Relaxed crystal structures

Ca16IrSi7O32 (Cm), relaxed in r2SCAN:
{"group": "Cm", "cell": {"a": 10.297, "b": 13.46, "c": 12.33, "beta": 114.57}, "sites": [["Ca", "2a", 0, 0, 0], ["Ca", "2a", 0.0003, 0, 0.5063], ["Ca", "2a", 0.485, 0, 0.5026], ["Ca", "2a", 0.4938, 0, 0.0029], ["Ca", "4b", 0.208, 0.2504, 0.4413], ["Ca", "4b", 0.216, 0.249, 0.9396], ["Ca", "4b", 0.3448, 0.1253, 0.2228], ["Ca", "4b", 0.3509, 0.3754, 0.7204], ["Ca", "4b", 0.3556, 0.1257, 0.7236], ["Ca", "4b", 0.3629, 0.3714, 0.2151], ["Ir", "2a", 0.6317, 0, 0.3122], ["Si", "2a", 0.1166, 0, 0.3184], ["Si", "2a", 0.188, 0, 0.817], ["Si", "2a", 0.688, 0, 0.8186], ["Si", "4b", 0.0174, 0.2487, 0.6253], ["Si", "4b", 0.0905, 0.2555, 0.1238], ["O", "2a", 0.0272, 0, 0.8119], ["O", "2a", 0.1899, 0, 0.6834], ["O", "2a", 0.2729, 0, 0.3173], ["O", "2a", 0.4466, 0, 0.17], ["O", "2a", 0.528, 0, 0.815], ["O", "2a", 0.6842, 0, 0.6828], ["O", "2a", 0.8116, 0, 0.3162], ["O", "2a", 0.9884, 0, 0.1812], ["O", "4b", 0.0202, 0.2483, 0.7607], ["O", "4b", 0.0608, 0.3967, 0.3845], ["O", "4b", 0.0861, 0.0984, 0.3831], ["O", "4b", 0.1197, 0.1568, 0.0584], ["O", "4b", 0.126, 0.3519, 0.0586], ["O", "4b", 0.1776, 0.2492, 0.6291], ["O", "4b", 0.2211, 0.2567, 0.2598], ["O", "4b", 0.2846, 0.0977, 0.8828], ["O", "4b", 0.2864, 0.4026, 0.884], ["O", "4b", 0.4189, 0.1541, 0.5605], ["O", "4b", 0.4199, 0.349, 0.5592], ["O", "4b", 0.4332, 0.2444, 0.1254]]}

Ca16AgSi7O32 (Cm), relaxed in r2SCAN:
{"group": "Cm", "cell": {"a": 10.264, "b": 13.519, "c": 12.347, "beta": 114.45}, "sites": [["Ag", "2a", 0, 0, 0], ["Ca", "2a", 0.1913, 0, 0.8214], ["Ca", "2a", 0.1938, 0, 0.3248], ["Ca", "2a", 0.6721, 0, 0.8192], ["Ca", "2a", 0.6974, 0, 0.3257], ["Ca", "4b", 0.3216, 0.3743, 0.1037], ["Ca", "4b", 0.3276, 0.1261, 0.5999], ["Ca", "4b", 0.3281, 0.3755, 0.6059], ["Ca", "4b", 0.3416, 0.1278, 0.1095], ["Ca", "4b", 0.4654, 0.2459, 0.883], ["Ca", "4b", 0.474, 0.2512, 0.3854], ["Si", "2a", 0.0683, 0, 0.5086], ["Si", "2a", 0.4969, 0, 0.0086], ["Si", "2a", 0.5675, 0, 0.5073], ["Si", "4b", 0.089, 0.2484, 0.6987], ["Si", "4b", 0.1639, 0.2458, 0.2018], ["O", "2a", 0.1952, 0, 0.0131], ["O", "2a", 0.2033, 0, 0.6422], ["O", "2a", 0.4106, 0, 0.5111], ["O", "2a", 0.5048, 0, 0.145], ["O", "2a", 0.6551, 0, 0.0093], ["O", "2a", 0.6987, 0, 0.6428], ["O", "2a", 0.9122, 0, 0.5139], ["O", "2a", 0.9816, 0, 0.1621], ["O", "4b", 0.0045, 0.2453, 0.2], ["O", "4b", 0.0541, 0.3463, 0.7619], ["O", "4b", 0.0582, 0.1519, 0.7664], ["O", "4b", 0.0992, 0.0972, 0.4426], ["O", "4b", 0.1001, 0.4028, 0.4421], ["O", "4b", 0.1586, 0.2449, 0.0658], ["O", "4b", 0.2455, 0.2483, 0.6945], ["O", "4b", 0.259, 0.3441, 0.2666], ["O", "4b", 0.2646, 0.1501, 0.2675], ["O", "4b", 0.3594, 0.3857, 0.9285], ["O", "4b", 0.4012, 0.0974, 0.9427], ["O", "4b", 0.4564, 0.2524, 0.564]]}

Ca16OsSi7O32 (Cm), relaxed in r2SCAN:
{"group": "Cm", "cell": {"a": 10.263, "b": 13.502, "c": 12.305, "beta": 114.27}, "sites": [["Ca", "2a", 0, 0, 0], ["Ca", "2a", 0.0039, 0, 0.509], ["Ca", "2a", 0.4893, 0, 0.5027], ["Ca", "2a", 0.4955, 0, 0.0071], ["Ca", "4b", 0.2107, 0.2465, 0.4421], ["Ca", "4b", 0.2172, 0.2498, 0.9397], ["Ca", "4b", 0.3444, 0.1257, 0.219], ["Ca", "4b", 0.3533, 0.3751, 0.7208], ["Ca", "4b", 0.3587, 0.1255, 0.7261], ["Ca", "4b", 0.3617, 0.3717, 0.2171], ["Os", "2a", 0.6303, 0, 0.3229], ["Si", "2a", 0.1174, 0, 0.3187], ["Si", "2a", 0.1901, 0, 0.8188], ["Si", "2a", 0.6893, 0, 0.8183], ["Si", "4b", 0.0199, 0.2493, 0.6258], ["Si", "4b", 0.0902, 0.2546, 0.1234], ["O", "2a", 0.0282, 0, 0.8121], ["O", "2a", 0.193, 0, 0.6852], ["O", "2a", 0.275, 0, 0.3187], ["O", "2a", 0.4498, 0, 0.1735], ["O", "2a", 0.5294, 0, 0.8157], ["O", "2a", 0.6862, 0, 0.6822], ["O", "2a", 0.8059, 0, 0.3217], ["O", "2a", 0.9885, 0, 0.1822], ["O", "4b", 0.0219, 0.2484, 0.7611], ["O", "4b", 0.0629, 0.3876, 0.3784], ["O", "4b", 0.0854, 0.0976, 0.3837], ["O", "4b", 0.1196, 0.1567, 0.0571], ["O", "4b", 0.1263, 0.3512, 0.059], ["O", "4b", 0.1808, 0.2487, 0.6301], ["O", "4b", 0.2207, 0.2553, 0.2591], ["O", "4b", 0.286, 0.0974, 0.8847], ["O", "4b", 0.2874, 0.4029, 0.8834], ["O", "4b", 0.4219, 0.3477, 0.559], ["O", "4b", 0.423, 0.1528, 0.5619], ["O", "4b", 0.4322, 0.2463, 0.1244]]}

Ca16NiSi7O32 (Cm), relaxed in r2SCAN:
{"group": "Cm", "cell": {"a": 10.19, "b": 13.505, "c": 12.329, "beta": 114.46}, "sites": [["Ca", "2a", 0, 0, 0], ["Ca", "2a", -0.0068, 0, 0.5017], ["Ca", "2a", 0.4865, 0, 0.5019], ["Ca", "2a", 0.4988, 0, 0.0004], ["Ca", "4b", 0.2109, 0.2475, 0.4406], ["Ca", "4b", 0.2185, 0.2495, 0.9393], ["Ca", "4b", 0.3523, 0.1248, 0.2201], ["Ca", "4b", 0.3531, 0.3752, 0.7194], ["Ca", "4b", 0.3555, 0.1254, 0.7221], ["Ca", "4b", 0.357, 0.3735, 0.2182], ["Ni", "2a", 0.6202, 0, 0.3205], ["Si", "2a", 0.1162, 0, 0.3161], ["Si", "2a", 0.1887, 0, 0.816], ["Si", "2a", 0.689, 0, 0.8166], ["Si", "4b", 0.0198, 0.2495, 0.6246], ["Si", "4b", 0.0922, 0.2514, 0.1235], ["O", "2a", 0.0269, 0, 0.8118], ["O", "2a", 0.1875, 0, 0.6812], ["O", "2a", 0.2742, 0, 0.3136], ["O", "2a", 0.4684, 0, 0.1725], ["O", "2a", 0.5276, 0, 0.8132], ["O", "2a", 0.6854, 0, 0.681], ["O", "2a", 0.7871, 0, 0.311], ["O", "2a", 0.9849, 0, 0.1804], ["O", "4b", 0.0222, 0.249, 0.7597], ["O", "4b", 0.0738, 0.3953, 0.3886], ["O", "4b", 0.0849, 0.0972, 0.3822], ["O", "4b", 0.1235, 0.1538, 0.0577], ["O", "4b", 0.1255, 0.3481, 0.0577], ["O", "4b", 0.1813, 0.2494, 0.6284], ["O", "4b", 0.2241, 0.2515, 0.2591], ["O", "4b", 0.2864, 0.0973, 0.8819], ["O", "4b", 0.287, 0.4027, 0.8821], ["O", "4b", 0.4217, 0.1529, 0.5601], ["O", "4b", 0.4215, 0.3474, 0.5578], ["O", "4b", 0.4341, 0.2484, 0.1263]]}

Ca16RhSi7O32 (P1), relaxed in r2SCAN:
{"group": "P1", "cell": {"a": 8.495, "b": 12.33, "c": 8.442, "alpha": 104.44, "beta": 74.66, "gamma": 75.4}, "sites": [["Ca", "1a", 0, 0, 0], ["Ca", "1a", -0.0145, 0.499, 0.0061], ["Ca", "1a", 0.7615, 0.4996, 0.7385], ["Ca", "1a", 0.747, 0.0028, 0.7533], ["Ca", "1a", 0.4899, 0.7828, 0.7622], ["Ca", "1a", 0.0085, 0.22, 0.7396], ["Ca", "1a", 0.5196, 0.7229, 0.2331], ["Ca", "1a", 0.9747, 0.281, 0.2717], ["Ca", "1a", 0.4949, 0.003, 0.5037], ["Ca", "1a", 0.4994, 0.506, 0.4977], ["Ca", "1a", 0.2393, 0.498, 0.2619], ["Ca", "1a", 0.2471, 0.003, 0.2523], ["Ca", "1a", 0.978, 0.7853, 0.2704], ["Ca", "1a", 0.5097, 0.2212, 0.2407], ["Ca", "1a", 0.0142, 0.7217, 0.7358], ["Ca", "1a", 0.4816, 0.2807, 0.7674], ["Rh", "1a", 0.3635, 0.5894, 0.9057], ["Si", "1a", 0.142, 0.4032, 0.6171], ["Si", "1a", 0.7071, 0.9076, 0.0437], ["Si", "1a", 0.7874, 0.0971, 0.461], ["Si", "1a", 0.8575, 0.5995, 0.3905], ["Si", "1a", 0.6291, 0.406, 0.1098], ["Si", "1a", 0.2069, 0.9047, 0.5405], ["Si", "1a", 0.2874, 0.0985, 0.9618], ["O", "1a", 0.2907, 0.9631, 0.9593], ["O", "1a", 0.2039, 0.0403, 0.5446], ["O", "1a", 0.0107, 0.5387, 0.7467], ["O", "1a", 0.5328, 0.4468, 0.7215], ["O", "1a", 0.6998, 0.5981, 0.5465], ["O", "1a", 0.7879, 0.4064, 0.9523], ["O", "1a", 0.546, 0.9115, 0.2039], ["O", "1a", 0.9479, 0.0931, 0.3002], ["O", "1a", 0.7084, 0.8424, 0.8476], ["O", "1a", 0.7888, 0.1624, 0.6557], ["O", "1a", 0.5314, 0.6628, 0.9382], ["O", "1a", 0.0162, 0.3361, 0.547], ["O", "1a", 0.2025, 0.3392, 0.7504], ["O", "1a", 0.3006, 0.6669, 0.7495], ["O", "1a", 0.5933, 0.1628, 0.4605], ["O", "1a", 0.9011, 0.8409, 0.0439], ["O", "1a", 0.7864, 0.9632, 0.4618], ["O", "1a", 0.7066, 0.0424, 0.0455], ["O", "1a", 0.4958, 0.542, 0.238], ["O", "1a", 0.9858, 0.4627, 0.2619], ["O", "1a", 0.1641, 0.5986, 0.0762], ["O", "1a", 0.2985, 0.4066, 0.4602], ["O", "1a", 0.0469, 0.9077, 0.7008], ["O", "1a", 0.448, 0.0945, 0.8012], ["O", "1a", 0.208, 0.8396, 0.344], ["O", "1a", 0.2863, 0.1648, 0.1575], ["O", "1a", 0.9863, 0.6639, 0.4586], ["O", "1a", 0.4976, 0.3412, 0.0475], ["O", "1a", 0.6956, 0.3416, 0.2405], ["O", "1a", 0.7904, 0.6649, 0.2616], ["O", "1a", 0.0922, 0.1636, 0.9622], ["O", "1a", 0.4016, 0.8395, 0.5406]]}

Ca16RhSi7O32 (Cm), relaxed in r2SCAN:
{"group": "Cm", "cell": {"a": 10.256, "b": 13.496, "c": 12.298, "beta": 114.21}, "sites": [["Ca", "2a", 0, 0, 0], ["Ca", "2a", 0.0023, 0, 0.5029], ["Ca", "2a", 0.4772, 0, 0.4972], ["Ca", "2a", 0.5103, 0, 0.0054], ["Ca", "4b", 0.1376, 0.1263, 0.2785], ["Ca", "4b", 0.1383, 0.376, 0.2866], ["Ca", "4b", 0.1381, 0.3768, 0.7833], ["Ca", "4b", 0.1554, 0.1279, 0.7923], ["Ca", "4b", 0.2754, 0.2466, 0.5631], ["Ca", "4b", 0.2855, 0.2517, 0.065], ["Rh", "2a", 0.8091, 0, 0.6653], ["Si", "2a", 0.3082, 0, 0.6891], ["Si", "2a", 0.3772, 0, 0.1858], ["Si", "2a", 0.8794, 0, 0.1891], ["Si", "4b", 0.3991, 0.2519, 0.3789], ["Si", "4b", 0.4769, 0.2531, 0.8805], ["O", "2a", 0.0032, 0, 0.7036], ["O", "2a", 0.014, 0, 0.323], ["O", "2a", 0.2202, 0, 0.1895], ["O", "2a", 0.3164, 0, 0.826], ["O", "2a", 0.4659, 0, 0.689], ["O", "2a", 0.507, 0, 0.3219], ["O", "2a", 0.7232, 0, 0.1946], ["O", "2a", 0.7975, 0, 0.834], ["O", "4b", 0.0561, 0.2487, 0.3754], ["O", "4b", 0.0715, 0.3456, 0.9448], ["O", "4b", 0.0773, 0.1516, 0.9481], ["O", "4b", 0.1745, 0.3966, 0.6058], ["O", "4b", 0.2115, 0.0974, 0.6235], ["O", "4b", 0.2673, 0.2533, 0.244], ["O", "4b", 0.3171, 0.2543, 0.8784], ["O", "4b", 0.3626, 0.1543, 0.4419], ["O", "4b", 0.3689, 0.3486, 0.4473], ["O", "4b", 0.4101, 0.4027, 0.1226], ["O", "4b", 0.4111, 0.0975, 0.1211], ["O", "4b", 0.472, 0.2547, 0.7442]]}

Ca16PdSi7O32 (Cm), relaxed in r2SCAN:
{"group": "Cm", "cell": {"a": 10.253, "b": 13.492, "c": 12.324, "beta": 114.13}, "sites": [["Ca", "2a", 0, 0, 0], ["Ca", "2a", 0.0012, 0, 0.4962], ["Ca", "2a", 0.4942, 0, 0.9949], ["Ca", "2a", 0.496, 0, 0.4889], ["Ca", "4b", 0.1309, 0.3721, 0.775], ["Ca", "4b", 0.1385, 0.125, 0.2755], ["Ca", "4b", 0.1388, 0.3746, 0.274], ["Ca", "4b", 0.1503, 0.1269, 0.7736], ["Ca", "4b", 0.2763, 0.2497, 0.0558], ["Ca", "4b", 0.2821, 0.249, 0.5539], ["Pd", "2a", 0.8793, 0, 0.7021], ["Si", "2a", 0.3048, 0, 0.1794], ["Si", "2a", 0.3754, 0, 0.6757], ["Si", "2a", 0.8045, 0, 0.1789], ["Si", "4b", 0.4042, 0.2554, 0.8716], ["Si", "4b", 0.4729, 0.2499, 0.3701], ["O", "2a", 0.0599, 0, 0.8378], ["O", "2a", 0.2185, 0, 0.6776], ["O", "2a", 0.304, 0, 0.3133], ["O", "2a", 0.4653, 0, 0.1827], ["O", "2a", 0.5043, 0, 0.8121], ["O", "2a", 0.6847, 0, 0.6718], ["O", "2a", 0.8057, 0, 0.3139], ["O", "2a", 0.9655, 0, 0.1832], ["O", "4b", 0.062, 0.2458, 0.87], ["O", "4b", 0.0699, 0.1528, 0.4357], ["O", "4b", 0.0706, 0.3474, 0.4353], ["O", "4b", 0.207, 0.4029, 0.1126], ["O", "4b", 0.2084, 0.0977, 0.1147], ["O", "4b", 0.2736, 0.2547, 0.7366], ["O", "4b", 0.3121, 0.2496, 0.3663], ["O", "4b", 0.3677, 0.3535, 0.9339], ["O", "4b", 0.3747, 0.158, 0.9389], ["O", "4b", 0.4064, 0.098, 0.6109], ["O", "4b", 0.4287, 0.3896, 0.6156], ["O", "4b", 0.4713, 0.2502, 0.235]]}

Ca16PtSi7O32 (P1), relaxed in r2SCAN:
{"group": "P1", "cell": {"a": 8.527, "b": 12.315, "c": 8.398, "alpha": 104.24, "beta": 74.93, "gamma": 75.3}, "sites": [["Ca", "1a", 0, 0, 0], ["Ca", "1a", -0.019, 0.5011, 0.0049], ["Ca", "1a", 0.7696, 0.4978, 0.7284], ["Ca", "1a", 0.7463, 0.0036, 0.7534], ["Ca", "1a", 0.4888, 0.7816, 0.7684], ["Ca", "1a", 0.0083, 0.2203, 0.7394], ["Ca", "1a", 0.52, 0.7249, 0.2299], ["Ca", "1a", 0.9723, 0.282, 0.2699], ["Ca", "1a", 0.4938, 0.0029, 0.5058], ["Ca", "1a", 0.4944, 0.5103, 0.5026], ["Ca", "1a", 0.2337, 0.4978, 0.2633], ["Ca", "1a", 0.2439, 0.0067, 0.2562], ["Ca", "1a", 0.9762, 0.7879, 0.2714], ["Ca", "1a", 0.5089, 0.2225, 0.2404], ["Ca", "1a", 0.0107, 0.7225, 0.7416], ["Ca", "1a", 0.4822, 0.2825, 0.7655], ["Pt", "1a", 0.3701, 0.5833, 0.9258], ["Si", "1a", 0.1454, 0.4021, 0.6157], ["Si", "1a", 0.7044, 0.9104, 0.0457], ["Si", "1a", 0.7857, 0.0982, 0.461], ["Si", "1a", 0.8542, 0.602, 0.3898], ["Si", "1a", 0.6261, 0.4078, 0.1084], ["Si", "1a", 0.2067, 0.9038, 0.5414], ["Si", "1a", 0.2865, 0.0994, 0.9622], ["O", "1a", 0.2895, 0.9639, 0.9613], ["O", "1a", 0.2038, 0.0399, 0.5477], ["O", "1a", 0.0143, 0.5374, 0.7423], ["O", "1a", 0.5445, 0.4469, 0.7187], ["O", "1a", 0.6957, 0.6011, 0.5443], ["O", "1a", 0.787, 0.4059, 0.9517], ["O", "1a", 0.5432, 0.9147, 0.2054], ["O", "1a", 0.9456, 0.0945, 0.3006], ["O", "1a", 0.7061, 0.8445, 0.8491], ["O", "1a", 0.7887, 0.163, 0.6559], ["O", "1a", 0.553, 0.6557, 0.9293], ["O", "1a", 0.0229, 0.3335, 0.5423], ["O", "1a", 0.2033, 0.339, 0.7519], ["O", "1a", 0.2937, 0.6647, 0.7702], ["O", "1a", 0.5923, 0.1638, 0.4603], ["O", "1a", 0.8972, 0.8436, 0.0469], ["O", "1a", 0.7843, 0.9643, 0.4621], ["O", "1a", 0.706, 0.0447, 0.0459], ["O", "1a", 0.4893, 0.5443, 0.2313], ["O", "1a", 0.9814, 0.4647, 0.2627], ["O", "1a", 0.152, 0.6035, 0.0778], ["O", "1a", 0.301, 0.4069, 0.46], ["O", "1a", 0.0469, 0.9059, 0.7007], ["O", "1a", 0.4467, 0.0955, 0.8021], ["O", "1a", 0.2074, 0.841, 0.3434], ["O", "1a", 0.2848, 0.1667, 0.1583], ["O", "1a", 0.9834, 0.6649, 0.4598], ["O", "1a", 0.4953, 0.3424, 0.0463], ["O", "1a", 0.6897, 0.3467, 0.2445], ["O", "1a", 0.7881, 0.6673, 0.2596], ["O", "1a", 0.0915, 0.1638, 0.9622], ["O", "1a", 0.3997, 0.8373, 0.5426]]}

Ca16PtSi7O32 (Cm), relaxed in r2SCAN:
{"group": "Cm", "cell": {"a": 10.261, "b": 13.509, "c": 12.293, "beta": 114.2}, "sites": [["Ca", "2a", 0, 0, 0], ["Ca", "2a", 0.0002, 0, 0.5032], ["Ca", "2a", 0.474, 0, 0.4957], ["Ca", "2a", 0.5085, 0, 0.0052], ["Ca", "4b", 0.1354, 0.1264, 0.278], ["Ca", "4b", 0.1354, 0.3765, 0.783], ["Ca", "4b", 0.1368, 0.3761, 0.2864], ["Ca", "4b", 0.154, 0.1278, 0.7925], ["Ca", "4b", 0.2735, 0.2461, 0.5627], ["Ca", "4b", 0.2837, 0.2518, 0.0648], ["Pt", "2a", 0.8068, 0, 0.6599], ["Si", "2a", 0.3065, 0, 0.6886], ["Si", "2a", 0.3755, 0, 0.1855], ["Si", "2a", 0.8775, 0, 0.1886], ["Si", "4b", 0.3971, 0.2518, 0.3784], ["Si", "4b", 0.475, 0.2532, 0.8805], ["O", "2a", 0.0045, 0, 0.7038], ["O", "2a", 0.0121, 0, 0.3225], ["O", "2a", 0.2188, 0, 0.1896], ["O", "2a", 0.315, 0, 0.8256], ["O", "2a", 0.4641, 0, 0.6883], ["O", "2a", 0.5055, 0, 0.3215], ["O", "2a", 0.7215, 0, 0.1942], ["O", "2a", 0.7947, 0, 0.8357], ["O", "4b", 0.054, 0.2487, 0.3748], ["O", "4b", 0.0693, 0.3455, 0.9445], ["O", "4b", 0.0758, 0.1519, 0.9484], ["O", "4b", 0.1697, 0.3948, 0.6052], ["O", "4b", 0.2101, 0.0974, 0.6231], ["O", "4b", 0.2652, 0.2532, 0.2436], ["O", "4b", 0.3153, 0.2544, 0.8784], ["O", "4b", 0.3606, 0.1542, 0.4414], ["O", "4b", 0.3671, 0.3483, 0.447], ["O", "4b", 0.4082, 0.4028, 0.122], ["O", "4b", 0.4093, 0.0974, 0.1208], ["O", "4b", 0.47, 0.2551, 0.744]]}

Ca16RuSi7O32 (Cm), relaxed in r2SCAN:
{"group": "Cm", "cell": {"a": 10.249, "b": 13.479, "c": 12.349, "beta": 114.5}, "sites": [["Ca", "2a", 0, 0, 0], ["Ca", "2a", 0.0005, 0, 0.497], ["Ca", "2a", 0.4878, 0, 0.4976], ["Ca", "2a", 0.5065, 0, 0.0014], ["Ca", "4b", 0.1326, 0.3743, 0.7795], ["Ca", "4b", 0.1373, 0.3753, 0.2815], ["Ca", "4b", 0.138, 0.1257, 0.2777], ["Ca", "4b", 0.1507, 0.1277, 0.7854], ["Ca", "4b", 0.2735, 0.2483, 0.5599], ["Ca", "4b", 0.2834, 0.2509, 0.0618], ["Ru", "2a", 0.8121, 0, 0.6836], ["Si", "2a", 0.3057, 0, 0.6843], ["Si", "2a", 0.3763, 0, 0.1831], ["Si", "2a", 0.8775, 0, 0.1849], ["Si", "4b", 0.3987, 0.2513, 0.376], ["Si", "4b", 0.4735, 0.2539, 0.8777], ["O", "2a", 0.0123, 0, 0.3187], ["O", "2a", 0.2192, 0, 0.1867], ["O", "2a", 0.3126, 0, 0.8206], ["O", "2a", 0.4641, 0, 0.6853], ["O", "2a", 0.5079, 0, 0.3187], ["O", "2a", 0.721, 0, 0.1897], ["O", "2a", 0.7913, 0, 0.8324], ["O", "2a", 0.9917, 0, 0.688], ["O", "4b", 0.0556, 0.2488, 0.3721], ["O", "4b", 0.0692, 0.3443, 0.9427], ["O", "4b", 0.0734, 0.1495, 0.9429], ["O", "4b", 0.1833, 0.3934, 0.6125], ["O", "4b", 0.2089, 0.0976, 0.6191], ["O", "4b", 0.2663, 0.2519, 0.2408], ["O", "4b", 0.314, 0.2539, 0.876], ["O", "4b", 0.3643, 0.1537, 0.4399], ["O", "4b", 0.3675, 0.3486, 0.4427], ["O", "4b", 0.4093, 0.0974, 0.1179], ["O", "4b", 0.4086, 0.4025, 0.1191], ["O", "4b", 0.4683, 0.2552, 0.7418]]}

Ca16RuSi7O32 (Cm), relaxed in r2SCAN0:
{"group": "Cm", "cell": {"a": 10.211, "b": 13.429, "c": 12.311, "beta": 114.48}, "sites": [["Ca", "2a", 0, 0, 0], ["Ca", "2a", 0.0015, 0, 0.4971], ["Ca", "2a", 0.4877, 0, 0.4977], ["Ca", "2a", 0.5066, 0, 0.0015], ["Ca", "4b", 0.1329, 0.3743, 0.7796], ["Ca", "4b", 0.1382, 0.1258, 0.2775], ["Ca", "4b", 0.1375, 0.3753, 0.2815], ["Ca", "4b", 0.151, 0.1276, 0.7852], ["Ca", "4b", 0.2736, 0.2483, 0.5597], ["Ca", "4b", 0.2835, 0.2509, 0.0617], ["Ru", "2a", 0.8126, 0, 0.6827], ["Si", "2a", 0.3063, 0, 0.6845], ["Si", "2a", 0.3765, 0, 0.1833], ["Si", "2a", 0.8776, 0, 0.1849], ["Si", "4b", 0.3989, 0.2513, 0.3758], ["Si", "4b", 0.4737, 0.2539, 0.8775], ["O", "2a", 0.0119, 0, 0.3181], ["O", "2a", 0.2196, 0, 0.1865], ["O", "2a", 0.3132, 0, 0.8202], ["O", "2a", 0.4643, 0, 0.6854], ["O", "2a", 0.5075, 0, 0.3183], ["O", "2a", 0.7214, 0, 0.1894], ["O", "2a", 0.7925, 0, 0.8306], ["O", "2a", 0.9917, 0, 0.6879], ["O", "4b", 0.0555, 0.2488, 0.372], ["O", "4b", 0.069, 0.3441, 0.9422], ["O", "4b", 0.0732, 0.1498, 0.9424], ["O", "4b", 0.1847, 0.3938, 0.6131], ["O", "4b", 0.21, 0.0974, 0.6195], ["O", "4b", 0.267, 0.252, 0.2412], ["O", "4b", 0.3146, 0.2539, 0.876], ["O", "4b", 0.3644, 0.1539, 0.4393], ["O", "4b", 0.3678, 0.3484, 0.4423], ["O", "4b", 0.4087, 0.4028, 0.1193], ["O", "4b", 0.4095, 0.0971, 0.1184], ["O", "4b", 0.4686, 0.2551, 0.7421]]}

Ca16AuSi7O32 (Cm), relaxed in r2SCAN:
{"group": "Cm", "cell": {"a": 10.273, "b": 13.518, "c": 12.332, "beta": 114.39}, "sites": [["Ca", "2a", 0, 0, 0], ["Ca", "2a", 0.0013, 0, 0.5021], ["Ca", "2a", 0.4775, 0, 0.9968], ["Ca", "2a", 0.5057, 0, 0.5042], ["Ca", "4b", 0.1302, 0.3746, 0.2821], ["Ca", "4b", 0.1348, 0.1263, 0.7777], ["Ca", "4b", 0.1357, 0.3756, 0.7846], ["Ca", "4b", 0.1512, 0.1283, 0.289], ["Ca", "4b", 0.2726, 0.246, 0.0615], ["Ca", "4b", 0.282, 0.2514, 0.5639], ["Au", "2a", 0.8077, 0, 0.1703], ["Si", "2a", 0.3051, 0, 0.1872], ["Si", "2a", 0.375, 0, 0.6855], ["Si", "2a", 0.876, 0, 0.6869], ["Si", "4b", 0.3963, 0.2516, 0.8771], ["Si", "4b", 0.4724, 0.2542, 0.3802], ["O", "2a", 0.0055, 0, 0.1944], ["O", "2a", 0.011, 0, 0.8204], ["O", "2a", 0.2182, 0, 0.6892], ["O", "2a", 0.3131, 0, 0.3237], ["O", "2a", 0.4631, 0, 0.1877], ["O", "2a", 0.5058, 0, 0.8213], ["O", "2a", 0.7201, 0, 0.6924], ["O", "2a", 0.7897, 0, 0.339], ["O", "4b", 0.0525, 0.2484, 0.8727], ["O", "4b", 0.0671, 0.3442, 0.4449], ["O", "4b", 0.0733, 0.1503, 0.4463], ["O", "4b", 0.1655, 0.3857, 0.1068], ["O", "4b", 0.2095, 0.0974, 0.1214], ["O", "4b", 0.2638, 0.2529, 0.7424], ["O", "4b", 0.3131, 0.2549, 0.3785], ["O", "4b", 0.3604, 0.1538, 0.9398], ["O", "4b", 0.3659, 0.3482, 0.9452], ["O", "4b", 0.4068, 0.4029, 0.6206], ["O", "4b", 0.408, 0.0973, 0.6205], ["O", "4b", 0.4671, 0.2552, 0.2441]]}

Ca16AuSi7O32 (Cm), relaxed in HSEsol:
{"group": "Cm", "cell": {"a": 10.194, "b": 13.409, "c": 12.259, "beta": 114.35}, "sites": [["Ca", "2a", 0, 0, 0], ["Ca", "2a", 0.0006, 0, 0.5021], ["Ca", "2a", 0.4768, 0, 0.9968], ["Ca", "2a", 0.5042, 0, 0.5041], ["Ca", "4b", 0.1295, 0.3745, 0.2819], ["Ca", "4b", 0.1339, 0.1263, 0.7774], ["Ca", "4b", 0.1349, 0.3756, 0.7841], ["Ca", "4b", 0.1495, 0.1281, 0.2881], ["Ca", "4b", 0.2719, 0.2458, 0.0608], ["Ca", "4b", 0.2806, 0.2513, 0.5632], ["Au", "2a", 0.8062, 0, 0.1692], ["Si", "2a", 0.3044, 0, 0.1871], ["Si", "2a", 0.3743, 0, 0.6856], ["Si", "2a", 0.8751, 0, 0.6865], ["Si", "4b", 0.3954, 0.2515, 0.8766], ["Si", "4b", 0.4712, 0.2541, 0.3795], ["O", "2a", 0.0033, 0, 0.1934], ["O", "2a", 0.0102, 0, 0.8202], ["O", "2a", 0.2167, 0, 0.6888], ["O", "2a", 0.3119, 0, 0.3236], ["O", "2a", 0.4629, 0, 0.1874], ["O", "2a", 0.5054, 0, 0.8214], ["O", "2a", 0.7184, 0, 0.6916], ["O", "2a", 0.7897, 0, 0.3377], ["O", "4b", 0.0525, 0.2485, 0.8726], ["O", "4b", 0.0664, 0.3446, 0.4443], ["O", "4b", 0.0724, 0.1501, 0.4455], ["O", "4b", 0.1664, 0.3861, 0.1077], ["O", "4b", 0.2084, 0.0976, 0.1212], ["O", "4b", 0.2628, 0.2528, 0.7417], ["O", "4b", 0.3116, 0.2547, 0.3782], ["O", "4b", 0.3591, 0.1534, 0.9392], ["O", "4b", 0.3646, 0.3483, 0.9446], ["O", "4b", 0.4064, 0.4026, 0.6203], ["O", "4b", 0.4077, 0.0975, 0.6206], ["O", "4b", 0.4661, 0.2549, 0.2434]]}
